Relaxed structures from a DFT study of interstitial H in amorphous In-Ga oxide (In:Ga = 1:2)

They can include metastable forms and reference structures, such as a clean host or a free molecule. Learned potentials proposed many of the starting structures, and made any amorphous part.

A periodic cell (Ga48HIn24O108, charge +1), relaxed in r2SCAN:
181
Lattice="13.0655 0 0 0 13.0655 0 0 0 13.0655" pbc="T T T"
O 11.945 0.146 0.09
O 4.266 7.683 0.079
O 7.353 8.948 0.246
Ga 1.799 10.094 0.392
O 7.465 4.146 0.515
O 12.211 8.016 0.512
Ga 7.558 2.314 0.583
O 3.933 2.771 0.657
O 1.486 0.822 0.918
O 9.356 2.028 0.945
O 11.712 5.231 1.052
O 2.807 5.74 1.095
Ga 0.625 5.213 1.199
H 1.39 12.941 1.22
O 6.575 6.59 1.315
O 11.131 10.791 1.311
In 3.694 0.735 1.413
O 7.883 12.195 1.387
O 1.905 8.654 1.542
O 1.106 11.361 1.712
Ga 12.337 12.147 1.651
O 11.843 2.417 1.794
O 1.418 3.683 1.85
Ga 3.233 4.063 1.768
Ga 3.308 7.459 1.782
Ga 7.554 5.23 2.026
O 5.571 9.445 2.036
O 6.57 1.781 2.142
Ga 7.207 8.456 2.066
Ga 9.392 11.256 2.07
Ga 12.76 8.024 2.296
O 5.044 12.435 2.339
Ga 10.386 1.531 2.432
O 0.576 6.434 2.612
O 8.768 9.65 2.603
Ga 10.922 5.636 2.732
Ga 6.779 13.034 2.653
In 0.634 2.079 2.839
O 9.22 5.058 2.788
O 10.217 12.741 2.861
O 11.046 7.478 2.974
O 12.835 0.103 3.072
Ga 4.824 10.704 3.096
O 2.7 1.115 3.247
O 4.194 6.953 3.229
O 4.145 3.679 3.354
O 7.919 7.433 3.438
Ga 1.518 10.53 3.364
Ga 5.868 2.927 3.483
O 0.054 9.382 3.46
O 6.848 4.431 3.571
Ga 9.559 8.339 3.846
O 3.221 10.309 3.897
O 11.857 4.679 3.99
O 10.098 2.042 4.192
O 7.718 12.661 4.151
In 0.564 5.755 4.604
In 8.282 5.57 4.744
O 5.582 11.005 4.733
O 5.544 1.666 4.809
O 12.774 2.065 4.775
O 1.645 4.006 4.752
Ga 0.001 0.147 4.92
In 9.65 0.175 4.974
Ga 3.937 7.001 4.989
O 10.244 9.7 4.971
O 0.872 11.398 4.957
In 3.475 0.82 5.124
Ga 11.193 3.345 5.096
Ga 3.424 4.042 5.078
In 12.162 10.234 5.133
O 9.643 7.048 5.333
O 2.104 7.113 5.263
Ga 7.179 11.463 5.527
O 9.586 4.233 5.812
O 4.402 5.362 5.879
O 4.884 8.256 5.931
O 11.618 12.438 5.859
O 1.45 0.617 6.025
O 7.517 9.6 5.951
In 4.25 10.217 6.144
O 6.961 6.318 6.181
O 12.574 6.464 6.241
O 3.295 2.622 6.313
O 8.967 11.827 6.314
Ga 6.527 1.62 6.395
O 8.426 1.528 6.528
In 0.99 2.718 6.515
Ga 6.629 8.081 6.513
O 3.747 12.353 6.536
Ga 10.757 6.744 6.7
O 12.068 3.513 6.812
O 6.851 3.568 6.788
O 12.95 9.363 6.814
In 9.307 9.813 6.938
O 6.584 12.684 6.86
In 1.428 7.924 7.022
Ga 8.691 3.32 7.092
Ga 5.869 5.126 7.145
In 1.742 11.764 7.055
O 2.528 9.793 7.324
O 1.457 4.681 7.519
O 10.383 8.221 7.789
Ga 11.625 12.342 7.824
O 5.424 1.478 7.868
Ga 12.804 5.314 7.893
Ga 5.039 12.598 8.01
Ga 3.937 2.471 8.139
O 10.954 5.602 8.13
O 5.09 10.666 8.082
In 8.477 13.002 8.058
O 10.813 10.708 8.229
O 10.549 0.653 8.283
O 3.085 7.252 8.309
O 6.984 8.305 8.31
Ga 11.912 9.122 8.293
O 0.259 12.053 8.401
O 0.403 1.936 8.51
O 4.259 4.27 8.495
Ga 2.751 5.45 8.605
O 0.229 7.104 8.619
In 11.523 2.558 8.675
O 9.53 3.253 8.749
O 3.036 1.014 8.763
O 6.449 5.684 8.829
O 8.231 11.098 8.946
In 3.218 9.085 9.464
In 6.511 10.031 9.528
O 7.759 1.094 9.65
Ga 7.565 7.094 9.6
Ga 1.574 1.322 9.748
O 12.421 4.317 9.716
O 12.692 9.356 9.91
O 5.349 12.676 9.881
Ga 10.83 5.581 9.99
O 9.078 6.178 10.087
O 2.478 10.976 10.053
Ga 8.833 2.444 10.269
In 5.722 4.495 10.335
O 2.061 5.247 10.273
In 9.741 10.629 10.31
Ga 0.306 7.67 10.385
In 0.398 11.274 10.439
O 8.119 8.846 10.535
Ga 6.18 1.098 10.602
O 5.004 2.522 10.643
O 11.41 11.93 10.601
O 4.882 9.421 10.701
O 0.961 0.175 11.044
O 2.101 2.656 11.03
O 7.602 3.584 10.965
O 11.843 6.839 11.022
Ga 0.74 4.096 11.059
O 1.973 8.044 11.055
O 10.298 1.816 11.244
In 4.006 11.778 11.27
O 6.792 6.49 11.386
Ga 10.633 0.051 11.756
O 10.486 4.691 11.773
Ga 3.68 2.313 11.921
In 8.456 5.253 11.948
O 10.266 9.436 11.942
O 9.09 12.1 11.851
O 4.543 5.165 11.954
In 2.723 6.303 11.988
O 12.864 2.783 12.129
O 6.089 11.34 12.077
Ga 8.711 8.418 12.234
O 3.869 0.513 12.382
O 6.948 1.066 12.385
O 0.292 10.383 12.419
Ga 0.388 1.111 12.497
O 0.787 5.415 12.451
Ga 7.472 12.327 12.655
Ga 5.628 6.418 12.829
Ga 11.263 6.506 12.763
In 5.319 9.569 12.911
In 11.025 3.126 13.033
O 9.436 6.89 12.99
Ga 11.73 9.693 12.957
O 3.453 10.698 13.033

A periodic cell (Ga48HIn24O108, charge +1), relaxed in HSE06:
181
Lattice="13.0655 0 0 0 13.0655 0 0 0 13.0655" pbc="T T T"
O 11.955 0.143 0.068
O 4.277 7.692 0.092
O 7.342 8.923 0.235
Ga 1.79 10.073 0.372
O 7.492 4.136 0.51
O 12.194 8.022 0.508
Ga 7.564 2.308 0.596
O 3.913 2.753 0.664
O 1.479 0.819 0.901
O 9.357 2.031 0.964
O 11.712 5.24 1.053
O 2.832 5.723 1.096
Ga 0.609 5.19 1.211
H 1.399 12.938 1.186
O 6.582 6.58 1.322
O 11.132 10.816 1.294
In 3.696 0.727 1.426
O 7.884 12.202 1.396
O 1.869 8.615 1.499
Ga 12.367 12.142 1.611
O 1.117 11.359 1.688
O 11.838 2.406 1.78
Ga 3.23 4.048 1.777
Ga 3.294 7.447 1.772
O 1.417 3.68 1.879
Ga 7.561 5.217 2.016
O 5.606 9.479 2.043
Ga 7.22 8.465 2.065
Ga 9.4 11.267 2.068
O 6.577 1.785 2.155
Ga 12.807 8.025 2.271
Ga 10.391 1.524 2.44
O 5.047 12.445 2.363
O 0.585 6.423 2.615
O 8.796 9.649 2.574
Ga 10.932 5.653 2.732
Ga 6.783 13.038 2.662
In 0.624 2.052 2.806
O 9.223 5.104 2.788
O 10.186 12.75 2.883
O 11.081 7.489 2.97
O 12.825 0.085 3.054
Ga 4.834 10.708 3.115
O 2.701 1.106 3.245
O 4.164 7.004 3.244
O 4.151 3.689 3.362
O 7.932 7.463 3.447
O 0.078 9.391 3.438
Ga 1.522 10.561 3.353
Ga 5.873 2.934 3.494
O 6.872 4.425 3.566
Ga 9.587 8.34 3.818
O 3.217 10.327 3.87
O 11.858 4.693 3.99
O 10.118 2.031 4.202
O 7.699 12.66 4.17
In 0.566 5.767 4.609
O 12.798 2.069 4.739
In 8.292 5.598 4.734
O 5.539 1.681 4.822
O 1.653 4.044 4.785
O 5.577 10.983 4.762
Ga 13.054 0.156 4.907
O 10.272 9.713 4.936
O 0.864 11.406 4.947
In 9.633 0.174 4.974
Ga 3.933 7.016 5.003
In 3.468 0.83 5.125
Ga 11.188 3.356 5.081
Ga 3.43 4.056 5.086
In 12.19 10.215 5.113
O 2.105 7.111 5.301
O 9.67 7.054 5.321
Ga 7.166 11.471 5.552
O 9.573 4.236 5.797
O 11.615 12.445 5.849
O 4.417 5.371 5.88
O 4.885 8.265 5.946
O 1.443 0.619 6.011
O 7.522 9.611 5.998
O 6.976 6.327 6.182
O 12.579 6.447 6.245
In 4.259 10.223 6.184
O 3.287 2.625 6.3
O 8.963 11.833 6.321
Ga 6.525 1.625 6.403
O 8.421 1.529 6.531
In 0.983 2.724 6.495
Ga 6.629 8.084 6.524
O 3.74 12.369 6.538
Ga 10.772 6.742 6.694
O 12.059 3.492 6.785
O 6.853 3.569 6.796
O 12.947 9.344 6.797
In 9.353 9.818 6.874
O 6.587 12.702 6.873
In 1.448 7.944 7.045
In 1.737 11.775 7.033
Ga 8.692 3.32 7.08
Ga 5.888 5.132 7.143
O 2.527 9.815 7.329
O 1.453 4.66 7.547
O 10.4 8.235 7.756
Ga 11.622 12.342 7.805
O 5.41 1.489 7.865
Ga 12.817 5.326 7.901
Ga 5.039 12.618 8.021
Ga 3.925 2.482 8.12
O 10.971 5.607 8.132
O 5.111 10.699 8.081
In 8.479 13.004 8.066
O 10.798 10.713 8.215
O 10.552 0.647 8.285
O 6.937 8.274 8.329
Ga 11.909 9.151 8.28
O 3.075 7.261 8.35
O 0.253 12.021 8.378
O 0.391 1.93 8.486
O 4.243 4.268 8.506
In 11.523 2.561 8.636
Ga 2.74 5.45 8.624
O 0.262 7.087 8.62
O 9.536 3.238 8.735
O 3.024 1.042 8.762
O 6.441 5.665 8.84
O 8.209 11.136 8.993
In 3.2 9.062 9.532
In 6.513 10.009 9.501
O 7.749 1.103 9.645
Ga 7.559 7.078 9.608
Ga 1.558 1.333 9.733
O 12.414 4.301 9.715
O 12.71 9.346 9.886
O 5.318 12.704 9.899
Ga 10.833 5.567 9.992
O 9.082 6.166 10.077
O 2.469 10.945 10.102
Ga 8.83 2.446 10.259
In 5.712 4.483 10.337
O 2.065 5.219 10.293
In 9.714 10.636 10.32
Ga 0.302 7.66 10.379
In 0.388 11.27 10.431
O 8.119 8.842 10.52
Ga 6.18 1.105 10.611
O 11.394 11.907 10.602
O 5.005 2.523 10.686
O 4.892 9.445 10.7
O 7.601 3.593 10.944
O 0.929 0.177 11.01
O 11.854 6.815 11.026
O 2.077 2.628 11.056
Ga 0.726 4.088 11.067
O 1.963 8.006 11.074
O 10.267 1.801 11.262
In 4.016 11.763 11.283
O 6.816 6.501 11.396
Ga 10.629 0.04 11.749
O 10.479 4.676 11.779
Ga 3.663 2.278 11.93
O 4.563 5.201 11.94
In 8.459 5.245 11.934
O 10.252 9.435 11.934
O 9.088 12.096 11.871
In 2.722 6.272 12.001
O 12.845 2.777 12.127
O 6.071 11.356 12.122
Ga 8.7 8.408 12.217
O 3.847 0.488 12.407
O 6.957 1.069 12.391
O 0.277 10.375 12.411
Ga 0.391 1.113 12.472
O 0.803 5.386 12.471
Ga 7.47 12.332 12.667
Ga 5.643 6.442 12.829
Ga 11.258 6.507 12.765
In 5.322 9.577 12.929
In 11.009 3.103 13.022
O 9.435 6.884 12.963
Ga 11.712 9.694 12.952
O 3.446 10.666 13.025

A periodic cell (Ga48HIn24O108, charge +1), relaxed in r2SCAN:
181
Lattice="13.0655 0 0 0 13.0655 0 0 0 13.0655" pbc="T T T"
O 4.308 7.637 0.081
O 7.399 8.956 0.241
O 7.382 4.114 0.498
O 12.225 8.034 0.525
Ga 7.476 2.274 0.589
O 3.811 2.625 0.724
O 1.119 0.762 0.931
O 9.285 2.035 0.928
O 11.663 5.239 1.086
O 2.938 5.674 1.189
Ga 12.895 12.145 1.198
Ga 0.536 5.165 1.284
O 6.596 6.578 1.327
O 11.354 10.942 1.332
In 3.126 0.081 1.411
O 7.924 12.179 1.416
O 2.14 8.649 1.528
O 11.759 2.394 1.785
Ga 3.19 3.926 1.804
Ga 3.508 7.356 1.833
O 1.574 11.459 1.804
O 1.359 3.71 1.996
Ga 7.469 5.143 2.033
Ga 7.272 8.457 2.045
O 5.603 9.373 2.009
Ga 9.564 11.322 2.075
O 6.598 1.756 2.191
Ga 12.622 7.972 2.334
O 4.982 12.329 2.308
Ga 10.284 1.548 2.433
O 8.914 9.686 2.538
O 0.574 6.463 2.624
Ga 6.721 12.988 2.638
In 0.567 1.968 2.717
Ga 10.846 5.602 2.749
O 9.14 5.073 2.8
Ga 1.823 9.986 2.872
O 10.976 7.448 2.984
O 10.174 12.822 2.964
Ga 4.893 10.625 3.092
H 0.775 12.432 3.113
O 12.947 12.847 3.101
O 2.548 0.997 3.251
O 4.324 6.974 3.344
O 4.097 3.63 3.423
O 0.17 9.333 3.385
Ga 5.824 2.876 3.493
O 7.923 7.535 3.491
O 6.786 4.412 3.604
Ga 9.572 8.411 3.865
O 3.296 10.136 3.906
O 11.823 4.718 4.015
O 9.993 2.118 4.184
O 7.635 12.691 4.184
O 12.721 2.023 4.631
In 0.545 5.784 4.625
In 8.254 5.643 4.735
O 5.63 10.93 4.73
O 5.491 1.643 4.844
O 1.636 4.071 4.866
O 10.397 9.743 4.931
In 9.592 0.229 4.992
Ga 13.035 0.198 5.05
In 3.407 0.875 5.104
Ga 11.141 3.342 5.065
Ga 3.429 4.078 5.13
Ga 3.951 7.026 5.08
In 12.337 10.272 5.067
O 0.884 11.523 5.135
O 2.11 7.141 5.281
O 9.651 7.106 5.353
Ga 7.183 11.465 5.554
O 9.544 4.296 5.813
O 11.545 12.561 5.927
O 4.392 5.388 5.981
O 7.578 9.599 6.001
In 4.163 10.249 6.017
O 1.432 0.761 6.103
O 4.861 8.283 6.053
O 6.977 6.373 6.216
O 3.303 2.658 6.345
O 12.597 6.485 6.302
O 8.955 11.84 6.32
Ga 6.484 1.613 6.417
O 8.384 1.538 6.543
In 0.954 2.803 6.527
O 3.735 12.374 6.503
Ga 6.627 8.137 6.577
Ga 10.756 6.751 6.716
O 11.997 3.424 6.754
O 6.813 3.573 6.807
O 12.922 9.335 6.825
In 9.435 9.833 6.854
O 6.554 12.657 6.9
In 1.406 7.94 7.042
Ga 8.662 3.344 7.07
In 1.725 11.858 7.082
Ga 5.909 5.164 7.152
O 2.495 9.835 7.247
O 1.435 4.745 7.603
O 10.397 8.223 7.819
O 5.399 1.476 7.906
Ga 11.598 12.364 7.86
Ga 12.825 5.418 8.015
Ga 4.994 12.596 8.001
O 10.964 5.604 8.144
O 5.01 10.612 8.084
In 8.466 13.009 8.074
Ga 3.888 2.443 8.15
O 10.832 10.699 8.24
Ga 11.941 9.107 8.345
O 10.515 0.663 8.366
O 3.039 7.312 8.38
O 6.868 8.296 8.395
O 0.244 12.096 8.433
O 0.393 2.03 8.534
O 4.149 4.217 8.64
In 11.49 2.584 8.662
O 9.494 3.279 8.733
Ga 2.744 5.493 8.687
O 0.221 7.197 8.72
O 3.004 0.957 8.754
O 6.381 5.651 8.877
O 8.238 11.133 8.968
In 3.507 9.288 9.111
O 7.702 1.105 9.639
Ga 7.514 7.077 9.63
In 6.566 10.084 9.57
Ga 1.56 1.362 9.738
O 12.411 4.362 9.73
O 5.331 12.61 9.87
Ga 10.796 5.575 10.013
O 12.679 9.376 10.006
O 9.047 6.166 10.078
O 2.446 10.863 10.074
Ga 8.777 2.459 10.235
In 5.638 4.368 10.323
O 1.958 5.434 10.341
In 9.751 10.584 10.307
In 0.383 11.312 10.448
Ga 0.295 7.698 10.514
O 8.195 8.876 10.526
Ga 6.154 1.032 10.624
O 11.393 11.911 10.56
O 4.922 9.401 10.661
O 4.935 2.402 10.756
O 0.939 0.205 11.005
O 2.088 2.691 11.037
O 7.546 3.589 10.953
Ga 0.719 4.132 11.086
O 11.83 6.813 11.067
O 10.231 1.825 11.207
In 3.991 11.709 11.255
O 6.842 6.585 11.425
O 1.748 8.081 11.625
Ga 10.588 0.05 11.678
O 10.442 4.678 11.784
O 9.072 12.078 11.819
O 4.575 5.158 11.941
In 8.421 5.243 11.948
Ga 3.599 2.17 12.044
O 10.297 9.447 11.997
O 12.783 2.846 12.069
In 2.734 6.22 12.136
O 6.111 11.316 12.062
Ga 8.744 8.41 12.227
O 3.627 0.34 12.431
O 6.914 1.008 12.398
Ga 0.341 1.194 12.415
O 0.812 5.351 12.563
O 0.339 10.525 12.598
Ga 7.491 12.287 12.693
Ga 5.669 6.381 12.823
Ga 11.236 6.502 12.793
Ga 1.933 9.502 12.884
In 5.378 9.527 12.88
O 3.458 10.505 12.915
O 11.887 0.197 13.012
In 10.944 3.056 12.994
O 9.425 6.878 13.005
Ga 11.735 9.741 13.028

A periodic cell (Ga48HIn24O108, charge +1), relaxed in HSE06:
181
Lattice="13.0655 0 0 0 13.0655 0 0 0 13.0655" pbc="T T T"
O 4.327 7.653 0.079
O 7.396 8.947 0.236
O 7.413 4.111 0.493
O 12.213 8.039 0.526
Ga 7.482 2.274 0.601
O 3.816 2.657 0.712
O 1.116 0.771 0.931
O 9.286 2.039 0.945
O 11.667 5.258 1.091
O 2.967 5.675 1.177
Ga 12.881 12.162 1.211
Ga 0.525 5.154 1.29
O 6.6 6.574 1.324
O 11.354 10.952 1.32
In 3.11 0.061 1.428
O 7.925 12.189 1.426
O 2.146 8.643 1.504
O 11.76 2.386 1.77
Ga 3.194 3.933 1.806
Ga 3.519 7.355 1.816
O 1.56 11.467 1.795
O 1.366 3.718 2.016
Ga 7.476 5.143 2.023
Ga 7.279 8.464 2.043
O 5.627 9.398 2.016
Ga 9.566 11.329 2.075
O 6.595 1.757 2.197
Ga 12.636 7.961 2.321
O 4.978 12.33 2.332
Ga 10.291 1.549 2.439
O 8.928 9.692 2.534
O 0.578 6.454 2.63
Ga 6.717 12.991 2.643
In 0.57 1.97 2.703
O 9.141 5.106 2.802
Ga 10.851 5.609 2.751
Ga 1.841 9.98 2.83
O 10.994 7.452 2.986
O 10.165 12.825 2.97
Ga 4.9 10.627 3.11
H 0.767 12.431 3.117
O 12.946 12.848 3.098
O 2.553 0.99 3.253
O 4.101 3.644 3.427
O 4.298 7.015 3.351
O 0.198 9.321 3.364
Ga 5.824 2.882 3.496
O 7.934 7.552 3.491
O 6.803 4.406 3.592
Ga 9.586 8.409 3.851
O 3.287 10.159 3.897
O 11.822 4.727 4.018
O 10.004 2.11 4.187
O 7.623 12.687 4.192
O 12.735 2.033 4.603
In 0.548 5.788 4.632
In 8.265 5.652 4.729
O 5.625 10.913 4.755
O 5.484 1.655 4.851
O 1.638 4.091 4.892
O 10.426 9.742 4.914
In 9.577 0.232 4.992
Ga 13.01 0.214 5.049
In 12.374 10.209 5.048
In 3.398 0.878 5.107
Ga 11.139 3.346 5.053
Ga 3.43 4.081 5.133
Ga 3.949 7.03 5.088
O 0.831 11.535 5.157
O 2.113 7.133 5.316
O 9.669 7.1 5.346
Ga 7.174 11.47 5.569
O 9.531 4.286 5.803
O 11.515 12.642 5.944
O 4.404 5.387 5.975
O 7.585 9.606 6.027
In 4.157 10.249 6.031
O 1.422 0.766 6.09
O 4.864 8.289 6.053
O 6.983 6.375 6.205
O 3.296 2.655 6.333
O 12.605 6.47 6.305
O 8.946 11.844 6.325
Ga 6.477 1.613 6.422
O 8.374 1.532 6.546
In 0.947 2.803 6.521
O 3.72 12.377 6.506
Ga 6.63 8.136 6.57
O 11.989 3.395 6.736
Ga 10.774 6.754 6.714
O 6.814 3.57 6.817
O 12.932 9.304 6.815
In 9.46 9.841 6.812
O 6.55 12.659 6.912
Ga 8.659 3.336 7.064
Ga 5.924 5.167 7.145
In 1.426 7.938 7.07
In 1.712 11.87 7.068
O 2.494 9.848 7.258
O 1.435 4.726 7.623
O 10.414 8.242 7.787
O 5.379 1.474 7.895
Ga 11.588 12.38 7.851
Ga 12.837 5.422 8.027
Ga 4.989 12.599 8.009
Ga 3.875 2.447 8.136
O 10.98 5.612 8.147
O 5.007 10.616 8.084
In 8.464 13.011 8.08
O 10.816 10.715 8.222
Ga 11.932 9.15 8.327
O 10.506 0.659 8.405
O 3.044 7.321 8.412
O 6.871 8.269 8.39
O 0.231 12.067 8.418
O 0.377 2.021 8.524
In 11.485 2.585 8.636
O 4.139 4.21 8.645
O 2.985 0.979 8.75
O 9.496 3.264 8.724
Ga 2.738 5.492 8.7
O 0.263 7.165 8.728
O 6.375 5.638 8.879
O 8.217 11.168 9.013
In 3.51 9.307 9.126
In 6.577 10.051 9.53
O 7.685 1.116 9.63
Ga 7.519 7.053 9.624
Ga 1.543 1.365 9.733
O 12.405 4.349 9.731
O 5.297 12.63 9.882
Ga 10.806 5.564 10.017
O 12.695 9.367 9.973
O 9.056 6.152 10.066
O 2.446 10.847 10.111
Ga 8.77 2.456 10.229
In 5.627 4.35 10.313
In 9.725 10.591 10.325
O 1.976 5.389 10.357
In 0.378 11.305 10.443
Ga 0.29 7.696 10.505
O 8.207 8.884 10.511
Ga 6.149 1.033 10.63
O 11.383 11.882 10.573
O 4.945 9.433 10.652
O 4.933 2.4 10.782
O 7.544 3.603 10.929
O 0.915 0.199 10.985
O 2.064 2.657 11.064
Ga 0.711 4.118 11.096
O 11.842 6.796 11.072
O 10.196 1.807 11.23
In 3.996 11.708 11.275
O 6.884 6.618 11.434
O 1.746 8.045 11.619
Ga 10.588 0.037 11.677
O 10.437 4.665 11.792
O 9.071 12.073 11.842
O 4.603 5.205 11.907
In 8.427 5.236 11.934
O 10.291 9.444 11.997
Ga 3.59 2.152 12.055
O 12.766 2.83 12.063
In 2.74 6.197 12.134
O 6.079 11.352 12.124
Ga 8.734 8.402 12.212
O 6.929 1.02 12.397
Ga 0.349 1.188 12.407
O 3.606 0.329 12.46
O 0.832 5.322 12.577
O 0.34 10.489 12.569
Ga 7.489 12.299 12.705
Ga 5.689 6.412 12.807
Ga 11.231 6.507 12.795
Ga 1.935 9.48 12.85
In 5.384 9.545 12.892
O 3.455 10.483 12.905
O 11.896 0.188 13
In 10.931 3.03 12.98
O 9.424 6.873 12.98
Ga 11.732 9.744 13.022

A periodic cell (Ga48HIn24O108, charge +1), relaxed in r2SCAN:
181
Lattice="13.0655 0 0 0 13.0655 0 0 0 13.0655" pbc="T T T"
O 4.312 7.627 0.041
O 11.816 0.223 0.058
O 7.354 8.926 0.205
O 7.432 4.077 0.484
O 12.211 8.054 0.515
Ga 7.526 2.238 0.607
O 3.845 2.633 0.733
O 9.33 1.973 0.923
O 1.101 0.779 0.989
O 11.647 5.26 1.05
O 2.979 5.657 1.157
Ga 0.506 5.138 1.272
O 6.579 6.538 1.299
In 3.058 0.04 1.444
O 2.159 8.589 1.449
O 11.366 10.943 1.388
O 7.831 12.097 1.403
Ga 12.823 12.279 1.53
O 11.768 2.531 1.783
Ga 3.197 3.923 1.804
Ga 3.553 7.322 1.804
O 1.483 11.458 1.912
O 1.368 3.713 1.995
Ga 7.462 5.112 2.016
Ga 7.246 8.421 2.009
O 5.568 9.339 1.989
Ga 9.511 11.274 2.028
O 6.599 1.729 2.188
Ga 12.57 7.931 2.321
O 4.934 12.298 2.303
Ga 10.417 1.483 2.414
O 8.884 9.628 2.473
O 0.568 6.45 2.594
Ga 6.681 12.959 2.621
Ga 10.837 5.546 2.729
In 0.55 2.01 2.775
O 9.126 5.049 2.796
Ga 1.814 9.867 2.778
O 10.004 12.797 2.908
O 10.936 7.398 2.964
O 12.609 0.124 3.128
Ga 4.877 10.592 3.084
O 2.533 0.987 3.292
O 4.318 6.952 3.345
O 4.097 3.616 3.424
O 0.168 9.261 3.373
Ga 5.815 2.853 3.481
O 7.891 7.508 3.466
O 6.779 4.39 3.592
Ga 9.546 8.38 3.829
O 3.264 10.076 3.852
H 1.241 11.732 3.85
O 11.836 4.704 4.003
O 10.132 2.054 4.191
O 7.568 12.675 4.183
In 0.559 5.79 4.599
In 8.241 5.638 4.72
O 5.569 10.923 4.739
O 12.813 2.113 4.791
O 0.958 11.552 4.769
In 9.547 0.21 4.931
O 5.47 1.651 4.858
O 1.653 4.088 4.855
O 10.377 9.737 4.852
Ga 13.06 0.223 4.984
In 12.32 10.313 4.984
In 3.39 0.841 5.127
Ga 11.181 3.353 5.101
Ga 3.432 4.057 5.131
Ga 3.937 7.021 5.08
O 9.615 7.117 5.35
O 2.1 7.168 5.271
Ga 7.154 11.441 5.538
O 9.546 4.275 5.781
O 11.65 12.393 5.846
O 4.38 5.377 5.984
O 4.822 8.303 6.047
O 7.565 9.604 5.986
In 4.044 10.255 5.971
O 1.422 0.636 6.174
O 6.954 6.394 6.189
O 12.573 6.483 6.251
O 8.976 11.836 6.282
Ga 6.479 1.628 6.416
O 3.261 2.627 6.358
O 8.379 1.542 6.51
In 0.962 2.775 6.536
O 3.807 12.393 6.547
Ga 6.589 8.158 6.569
Ga 10.752 6.778 6.693
O 12.883 9.363 6.723
O 12.025 3.527 6.824
O 6.816 3.575 6.807
In 9.451 9.827 6.786
O 6.616 12.666 6.882
In 1.375 7.98 7.018
Ga 8.672 3.337 7.053
Ga 5.913 5.172 7.123
O 2.437 9.922 7.261
O 1.426 4.721 7.579
In 2.022 12.153 7.664
O 10.408 8.255 7.784
Ga 11.619 12.338 7.761
O 5.373 1.452 7.897
Ga 12.777 5.353 7.918
O 5.051 10.584 8.043
Ga 5.128 12.537 7.988
In 8.517 13.012 8.046
O 10.931 5.636 8.126
O 10.559 0.667 8.236
Ga 3.858 2.401 8.16
O 10.8 10.724 8.232
O 3.019 7.32 8.345
Ga 11.944 9.169 8.283
O 6.859 8.288 8.388
O 0.189 12.039 8.461
O 0.388 2.002 8.552
O 0.209 7.161 8.646
In 11.491 2.573 8.69
O 9.495 3.266 8.716
O 4.09 4.175 8.656
Ga 2.706 5.495 8.662
O 2.905 0.913 8.774
O 6.341 5.645 8.855
O 8.215 11.172 8.985
In 3.511 9.299 9.052
O 7.712 1.111 9.602
Ga 7.498 7.054 9.604
In 6.57 10.07 9.574
O 12.388 4.357 9.714
Ga 1.515 1.431 9.84
O 2.477 11.084 9.83
O 12.741 9.372 9.917
O 5.35 12.61 9.858
Ga 10.794 5.588 9.988
O 9.035 6.164 10.051
Ga 8.771 2.467 10.225
In 5.608 4.335 10.285
O 1.914 5.447 10.315
In 9.734 10.602 10.312
Ga 0.304 7.668 10.427
O 8.203 8.898 10.516
In 0.34 11.318 10.477
Ga 6.178 1.034 10.608
O 4.871 9.431 10.628
O 11.366 11.913 10.635
O 4.913 2.361 10.732
O 7.523 3.592 10.917
O 2.123 2.743 11.044
O 11.836 6.82 11.041
O 0.902 0.215 11.053
Ga 0.689 4.14 11.08
O 10.224 1.81 11.181
In 3.974 11.737 11.227
O 6.838 6.588 11.394
O 1.782 8.046 11.522
O 10.425 4.671 11.746
Ga 10.554 0.049 11.756
O 4.575 5.142 11.906
In 8.414 5.241 11.923
O 9.041 12.07 11.851
O 12.777 2.812 12.038
O 10.298 9.478 12.023
O 6.065 11.31 12.044
Ga 3.611 2.159 12.069
In 2.731 6.189 12.108
Ga 8.745 8.432 12.22
O 6.916 1.008 12.388
O 3.591 0.329 12.454
Ga 0.274 1.151 12.493
O 0.365 10.426 12.49
O 0.811 5.338 12.56
Ga 7.443 12.274 12.684
Ga 5.666 6.37 12.782
Ga 11.234 6.547 12.773
Ga 1.916 9.423 12.808
O 3.397 10.492 12.839
In 5.338 9.526 12.858
In 10.933 3.071 12.975
O 9.416 6.885 12.972
Ga 11.758 9.792 13.04
